Relaxed point defects in Sn2GeNi20B6 (Fm-3m)

Each is one defect in a periodic cell, named by the atoms that it adds and removes. Nearby atoms may have rearranged, and its site needn't be the most stable one. Unless it was free, the lattice is the bulk crystal's, which may come from another functional.

One interstitial N atom (B6GeNNi20Sn2), relaxed in r2SCAN with the lattice free:
30
Lattice="5.2963 0 -5.3497 -5.2963 -5.2963 0 -5.2963 5.2963 0" pbc="T T T"
Ni -1.773 -3.493 -5.347
Ni -3.491 -1.775 -5.347
Ni -3.491 1.803 -5.346
Ni -1.773 3.521 -5.346
Ge -5.28 0.014 -4.987
Ni -1.207 -1.209 -4.159
Ni 1.239 -1.209 -4.159
Ni -1.207 1.237 -4.159
Ni 1.239 1.237 -4.159
Ni 0.016 -3.464 -3.549
Ni -3.462 0.014 -3.549
Ni 3.494 0.014 -3.549
Ni 0.016 3.492 -3.549
B 0.016 0.014 -3.035
Sn -2.632 -2.634 -2.692
Sn -2.632 2.662 -2.691
B -5.28 0.014 -2.387
Ni -5.28 -3.378 -1.793
Ni -8.672 0.014 -1.792
Ni -1.888 0.014 -1.792
Ni -5.28 3.406 -1.792
N 0.016 0.014 -1.543
Ni -6.488 -1.194 -1.244
Ni -4.072 -1.194 -1.244
Ni -6.488 1.222 -1.244
Ni -4.072 1.222 -1.244
B -5.28 -2.352 -0.003
B -7.646 0.014 -0.003
B -2.914 0.014 -0.003
B -5.28 2.38 -0.003
